Relaxed structures: P-3m1 CaO2H2(0001) on P63/mmc WS2(0001)

3 cells of CaO2H2(0001) on 4 of WS2(0001), with [01-10] along [11-20]; the film is strained by +2.4% and +2.4% in the plane and −1.9% along its normal. The learned potential PET-MAD placed the film on the substrate, for up to three pairs of terminations. DFT then relaxed up to 6 Å on each side of the interface, with the rest of the substrate held and the rest of the film rigid, and the same atoms of each slab alone.

The interface (12 Ca, 24 H, 24 O, 32 S and 16 W atoms), relaxed in r2SCAN+rVV10:
108
Lattice="6.3348 0 0 -3.1674 5.4861 0 0 0 56" pbc="T T F"
S 1.585 0.913 6.975
S 4.752 0.913 6.975
S 0.001 3.656 6.975
S 3.169 3.656 6.975
W -0.001 1.827 8.537
W 3.167 1.827 8.537
W -1.584 4.57 8.537
W 1.583 4.57 8.537
S 1.584 0.914 10.1
S 4.751 0.914 10.1
S 0 3.657 10.1
S 3.168 3.657 10.1
S 0 1.829 13.152
S 3.167 1.829 13.152
S -1.584 4.572 13.152
S 1.584 4.572 13.152
W 1.584 0.914 14.714
W 4.751 0.914 14.714
W 0 3.657 14.714
W 3.167 3.657 14.714
S 0 1.829 16.276
S 3.167 1.829 16.276
S -1.584 4.572 16.276
S 1.584 4.572 16.276
S 1.584 0.914 19.362
S 4.751 0.914 19.362
S 0 3.657 19.362
S 3.167 3.657 19.362
W 0 1.829 20.924
W 3.167 1.829 20.924
W -1.584 4.572 20.924
W 1.584 4.572 20.924
S 1.584 0.914 22.485
S 4.751 0.914 22.485
S 0 3.657 22.485
S 3.167 3.657 22.485
S 0.001 1.825 25.54
S 3.17 1.83 25.54
S -1.577 4.569 25.54
S 1.587 4.57 25.541
W 1.587 0.913 27.101
W 4.751 0.91 27.104
W 0.007 3.653 27.104
W 3.171 3.659 27.104
S 0 1.82 28.662
S 3.167 1.833 28.663
S -1.572 4.571 28.662
S 1.587 4.57 28.674
H 3.703 0.916 30.907
H 0.531 2.672 30.909
H -2.57 4.535 30.91
O 3.723 0.878 31.866
O 0.556 2.709 31.868
O -2.615 4.536 31.868
Ca 1.61 4.537 32.941
Ca 1.61 0.879 32.966
Ca -1.557 2.708 32.968
O -0.503 0.877 34.069
O 2.665 2.71 34.069
O -0.498 4.537 34.069
H 5.818 0.854 35.032
H 2.654 2.73 35.032
H -0.474 4.532 35.032
H 3.713 0.887 35.564
H 0.549 2.686 35.564
H -2.594 4.533 35.564
O 3.724 0.874 36.528
O 0.557 2.703 36.528
O -2.611 4.532 36.528
Ca 1.613 0.875 37.641
Ca -1.555 2.704 37.641
Ca 1.613 4.532 37.641
O -0.501 0.874 38.755
O 2.667 2.703 38.755
O -0.501 4.532 38.755
H -0.499 0.872 39.722
H 2.668 2.7 39.722
H -0.499 4.529 39.722
H 3.727 0.874 40.197
H 0.559 2.703 40.197
H -2.608 4.531 40.197
O 3.724 0.874 41.165
O 0.557 2.703 41.165
O -2.611 4.532 41.165
Ca 1.613 0.875 42.278
Ca -1.555 2.704 42.278
Ca 1.613 4.532 42.278
O -0.501 0.874 43.392
O 2.667 2.703 43.392
O -0.501 4.532 43.392
H -0.497 0.871 44.354
H 2.671 2.7 44.354
H -0.497 4.529 44.354
H 3.742 0.874 44.898
H 0.575 2.703 44.898
H -2.592 4.532 44.898
O 3.744 0.881 45.86
O 0.576 2.71 45.86
O -2.591 4.538 45.86
Ca 1.633 0.881 46.97
Ca -1.534 2.71 46.97
Ca 1.633 4.539 46.97
O -0.481 0.882 48.073
O 2.687 2.71 48.073
O -0.481 4.539 48.073
H -0.475 0.873 49.032
H 2.692 2.702 49.032
H -0.475 4.531 49.032

The strained slab of P-3m1 CaO2H2(0001) alone (12 Ca, 24 H and 24 O atoms), relaxed in r2SCAN+rVV10:
60
Lattice="6.3348 0 0 -3.1674 5.4861 0 0 0 32" pbc="T T F"
H 3.729 0.869 6.923
H 0.561 2.698 6.923
H -2.606 4.526 6.923
O 3.726 0.87 7.883
O 0.559 2.699 7.883
O -2.609 4.528 7.883
Ca 1.615 0.87 8.985
Ca -1.552 2.699 8.985
Ca 1.615 4.528 8.985
O -0.496 0.871 10.096
O 2.671 2.699 10.096
O -0.496 4.528 10.096
H -0.497 0.868 11.06
H 2.67 2.696 11.06
H -0.497 4.525 11.06
H 3.729 0.865 11.603
H 0.562 2.694 11.603
H -2.606 4.523 11.603
O 3.73 0.866 12.567
O 0.563 2.695 12.567
O -2.604 4.524 12.567
Ca 1.619 0.867 13.68
Ca -1.549 2.695 13.68
Ca 1.619 4.524 13.68
O -0.495 0.866 14.794
O 2.673 2.695 14.794
O -0.495 4.523 14.794
H -0.493 0.863 15.761
H 2.675 2.692 15.761
H -0.493 4.521 15.761
H 3.733 0.866 16.236
H 0.565 2.694 16.236
H -2.602 4.523 16.236
O 3.73 0.866 17.204
O 0.563 2.695 17.204
O -2.604 4.524 17.204
Ca 1.619 0.867 18.317
Ca -1.549 2.695 18.317
Ca 1.619 4.524 18.317
O -0.495 0.866 19.431
O 2.673 2.695 19.431
O -0.495 4.523 19.431
H -0.491 0.863 20.393
H 2.677 2.692 20.393
H -0.491 4.521 20.393
H 3.748 0.866 20.937
H 0.581 2.695 20.937
H -2.586 4.523 20.937
O 3.75 0.873 21.899
O 0.582 2.701 21.899
O -2.585 4.53 21.899
Ca 1.639 0.873 23.009
Ca -1.528 2.702 23.009
Ca 1.639 4.53 23.009
O -0.475 0.874 24.112
O 2.693 2.702 24.112
O -0.475 4.531 24.112
H -0.469 0.865 25.071
H 2.698 2.694 25.071
H -0.469 4.522 25.071
